Relaxed structures from a DFT study of a vacancy of O next to interstitial H in SnO2 (P42/mnm)

They can include metastable forms, forms that only their symmetry keeps from distorting, and reference structures, such as a clean host or a free molecule. Many lattices were held, and may come from another functional. Learned potentials proposed many of the starting structures, and made any amorphous part.

A supercell with the defect (1 H, 47 O and 24 Sn atoms, charge +1), relaxed in r2SCAN:
72
Lattice="0 0 -9.602 -9.5191 0 3.2007 4.7596 9.5191 0" pbc="T T T"
Sn 0.003 0.01 -9.599
O -0.906 0.939 -8
Sn -2.367 2.385 -8.004
O 0.918 3.85 -8.004
O -0.937 5.687 -8.003
Sn 2.456 7.069 -8.001
H 0.899 8.612 -8.003
Sn -4.801 0.04 -6.362
O -8.039 1.443 -6.402
O -3.286 1.408 -6.423
O -6.209 3.299 -6.406
O -1.469 3.305 -6.399
Sn -4.732 4.733 -6.409
Sn -0.016 4.765 -6.404
O -3.292 6.205 -6.395
O 1.425 6.26 -6.429
O -1.43 8.063 -6.422
O 3.262 8.097 -6.425
O -5.688 0.948 -4.782
O -0.913 0.922 -4.803
Sn -7.149 2.4 -4.797
Sn -2.369 2.362 -4.799
O -3.833 3.798 -4.805
O 0.918 3.851 -4.806
O -5.641 5.656 -4.801
O -0.914 5.701 -4.802
Sn -2.376 7.138 -4.799
Sn 2.375 7.142 -4.802
O -3.845 8.577 -4.806
O 0.909 8.593 -4.814
Sn -9.508 0.005 -3.204
Sn -4.76 -0.001 -3.2
O -3.294 1.437 -3.198
O -8.062 1.461 -3.202
O -6.225 3.323 -3.2
O -1.461 3.307 -3.199
Sn -4.728 4.73 -3.191
Sn -0.008 4.765 -3.199
O -3.29 6.198 -3.2
O 1.456 6.218 -3.199
O -1.464 8.077 -3.201
O 3.287 8.076 -3.201
O -5.69 0.949 -1.617
O -0.914 0.927 -1.598
Sn -7.154 2.399 -1.603
Sn -2.375 2.369 -1.6
O -3.844 3.809 -1.58
O 0.921 3.849 -1.593
O -5.682 5.693 -1.617
O -0.917 5.701 -1.596
Sn -2.38 7.14 -1.602
Sn 2.374 7.144 -1.599
O -3.841 8.585 -1.602
O 0.906 8.592 -1.587
Sn -4.802 0.039 -0.039
O -8.047 1.444 0.003
O -3.282 1.401 0.02
O -6.219 3.306 0.005
O -1.462 3.301 -0.005
Sn -4.773 4.772 -0.001
Sn -0.016 4.766 0.001
O -3.304 6.216 -0.005
O 1.43 6.256 0.028
O -1.433 8.063 0.02
O 3.252 8.104 0.026
Sn -4.758 9.516 0.001
O -5.655 0.912 1.6
Sn -7.15 2.393 1.601
O -3.839 3.821 1.585
O -5.679 5.698 1.619
Sn -2.4 7.13 1.601
O -3.852 8.579 1.608

A supercell with the defect (1 H, 47 O and 24 Sn atoms, charge +1), relaxed in HSE06:
72
Lattice="0 0 -9.602 -9.5191 0 3.2007 4.7596 9.5191 0" pbc="T T T"
Sn 0.003 0.009 -9.599
O -0.909 0.932 -8.002
Sn -2.368 2.383 -8.005
O 0.917 3.853 -8.003
O -0.934 5.686 -8.003
Sn 2.471 7.053 -8
H 0.89 8.624 -8
Sn -4.806 0.044 -6.359
O -8.041 1.449 -6.402
O -3.289 1.412 -6.421
O -6.21 3.297 -6.406
O -1.47 3.301 -6.401
Sn -4.727 4.729 -6.411
Sn -0.017 4.765 -6.404
O -3.29 6.208 -6.396
O 1.433 6.258 -6.43
O -1.433 8.064 -6.42
O 3.264 8.088 -6.427
O -5.689 0.945 -4.781
O -0.914 0.917 -4.804
Sn -7.15 2.401 -4.797
Sn -2.368 2.361 -4.799
O -3.83 3.801 -4.804
O 0.915 3.854 -4.805
O -5.632 5.647 -4.802
O -0.914 5.698 -4.804
Sn -2.377 7.138 -4.799
Sn 2.376 7.142 -4.802
O -3.844 8.581 -4.805
O 0.908 8.597 -4.816
Sn -9.509 0.005 -3.204
O -3.293 1.44 -3.198
O -8.063 1.465 -3.202
O -6.226 3.32 -3.201
O -1.461 3.303 -3.199
Sn -4.725 4.726 -3.189
Sn -0.009 4.767 -3.199
O -3.289 6.201 -3.199
O 1.457 6.222 -3.198
O -1.464 8.073 -3.201
O 3.287 8.072 -3.2
Sn 0.001 9.516 -3.201
O -5.692 0.947 -1.622
O -0.915 0.922 -1.598
Sn -7.156 2.401 -1.604
Sn -2.374 2.368 -1.6
O -3.842 3.813 -1.579
O 0.918 3.852 -1.592
O -5.68 5.69 -1.617
O -0.916 5.698 -1.596
Sn -2.381 7.14 -1.602
Sn 2.374 7.144 -1.597
O -3.842 8.589 -1.602
O 0.904 8.596 -1.584
Sn -4.809 0.045 -0.044
O -8.047 1.448 0.003
O -3.287 1.407 0.018
O -6.221 3.304 0.003
O -1.463 3.297 -0.004
Sn -4.773 4.772 -0.001
Sn -0.017 4.766 0.002
O -3.302 6.22 -0.004
O 1.436 6.256 0.031
O -1.437 8.065 0.018
O 3.255 8.095 0.028
Sn -4.758 9.516 0.001
O -5.657 0.911 1.599
Sn -7.152 2.396 1.6
O -3.838 3.824 1.584
O -5.678 5.693 1.618
Sn -2.398 7.132 1.601
O -3.852 8.583 1.609

A supercell with the defect (1 H, 47 O and 24 Sn atoms, charge +1), relaxed in PBEsol:
72
Lattice="0 0 -9.602 -9.5191 0 3.2007 4.7596 9.5191 0" pbc="T T T"
Sn 0.002 0.011 -9.599
O -0.895 0.948 -7.999
Sn -2.366 2.387 -8.004
O 0.912 3.845 -8.004
O -0.933 5.689 -8.002
Sn 2.456 7.071 -8
H 0.896 8.611 -8.002
Sn -4.798 0.036 -6.363
O -8.028 1.434 -6.402
O -3.276 1.4 -6.424
O -6.217 3.305 -6.407
O -1.478 3.311 -6.398
Sn -4.732 4.732 -6.409
Sn -0.017 4.765 -6.404
O -3.285 6.199 -6.394
O 1.423 6.263 -6.43
O -1.434 8.063 -6.422
O 3.252 8.106 -6.424
O -0.905 0.926 -4.803
O -5.678 0.953 -4.784
Sn -7.148 2.4 -4.798
Sn -2.37 2.359 -4.8
O -3.843 3.789 -4.806
O 0.913 3.847 -4.806
O -5.633 5.663 -4.801
O -0.906 5.706 -4.802
Sn -2.376 7.138 -4.799
Sn 2.375 7.141 -4.802
O -3.854 8.569 -4.807
O 0.902 8.587 -4.813
Sn -9.506 0.004 -3.204
O -3.287 1.431 -3.198
O -8.051 1.454 -3.202
O -6.233 3.329 -3.2
O -1.47 3.312 -3.2
Sn -4.727 4.729 -3.191
Sn -0.009 4.764 -3.199
O -3.281 6.192 -3.2
O 1.464 6.212 -3.199
O -1.473 8.084 -3.201
O 3.28 8.081 -3.2
Sn -0.001 9.518 -3.2
O -0.904 0.934 -1.599
O -5.68 0.954 -1.615
Sn -7.152 2.399 -1.603
Sn -2.376 2.368 -1.6
O -3.853 3.802 -1.579
O 0.914 3.844 -1.593
O -5.676 5.697 -1.618
O -0.908 5.706 -1.597
Sn -2.378 7.141 -1.602
Sn 2.374 7.144 -1.598
O -3.848 8.579 -1.602
O 0.898 8.585 -1.588
Sn -4.799 0.036 -0.037
O -8.038 1.437 0.003
O -3.27 1.392 0.02
O -6.225 3.311 0.005
O -1.469 3.305 -0.006
Sn -4.776 4.774 -0.001
Sn -0.016 4.766 0.001
O -3.298 6.211 -0.006
O 1.431 6.256 0.028
O -1.437 8.062 0.021
O 3.238 8.117 0.026
Sn -4.757 9.516 0.001
O -5.649 0.917 1.6
Sn -7.151 2.393 1.6
O -3.847 3.816 1.583
O -5.671 5.704 1.62
Sn -2.401 7.128 1.601
O -3.862 8.571 1.608

A supercell with the defect (1 H, 47 O and 24 Sn atoms, charge +1), relaxed in RPBE:
72
Lattice="0 0 -9.602 -9.5191 0 3.2007 4.7596 9.5191 0" pbc="T T T"
Sn 0.001 0.012 -9.599
O -0.87 0.977 -7.998
Sn -2.366 2.388 -8.004
O 0.9 3.824 -8.003
O -0.921 5.703 -8.003
Sn 2.439 7.091 -8
H 0.889 8.59 -8.003
Sn -4.786 0.025 -6.37
O -8.008 1.409 -6.402
O -3.254 1.373 -6.426
O -6.234 3.326 -6.408
O -1.495 3.333 -6.396
Sn -4.738 4.736 -6.406
Sn -0.016 4.764 -6.403
O -3.272 6.178 -6.392
O 1.425 6.257 -6.43
O -1.439 8.074 -6.426
O 3.226 8.139 -6.424
O -5.657 0.972 -4.792
O -0.883 0.952 -4.803
Sn -7.145 2.396 -4.799
Sn -2.371 2.359 -4.8
O -3.863 3.769 -4.806
O 0.901 3.825 -4.807
O -5.63 5.692 -4.801
O -0.891 5.723 -4.799
Sn -2.374 7.138 -4.799
Sn 2.375 7.142 -4.801
O -3.872 8.545 -4.809
O 0.887 8.565 -4.809
Sn -9.505 0.003 -3.204
Sn -4.764 0.003 -3.2
O -8.027 1.427 -3.201
O -3.27 1.409 -3.199
O -6.248 3.349 -3.201
O -1.486 3.331 -3.2
Sn -4.73 4.732 -3.194
Sn -0.007 4.761 -3.199
O -3.267 6.173 -3.2
O 1.48 6.189 -3.199
O -1.49 8.106 -3.201
O 3.265 8.103 -3.2
O -5.659 0.973 -1.608
O -0.885 0.959 -1.6
Sn -7.148 2.396 -1.603
Sn -2.378 2.368 -1.6
O -3.872 3.781 -1.58
O 0.903 3.821 -1.592
O -5.664 5.717 -1.62
O -0.894 5.723 -1.598
Sn -2.376 7.139 -1.602
Sn 2.374 7.144 -1.599
O -3.865 8.555 -1.602
O 0.882 8.563 -1.592
Sn -4.788 0.025 -0.032
O -8.017 1.411 0.003
O -3.249 1.365 0.023
O -6.24 3.33 0.007
O -1.487 3.327 -0.007
Sn -4.777 4.773 -0.001
Sn -0.014 4.764 0.001
O -3.286 6.191 -0.008
O 1.434 6.248 0.029
O -1.444 8.074 0.025
O 3.21 8.15 0.026
Sn -4.757 9.516 0.001
O -5.628 0.929 1.6
Sn -7.147 2.386 1.601
O -3.865 3.796 1.585
O -5.658 5.727 1.621
Sn -2.404 7.124 1.601
O -3.878 8.549 1.61
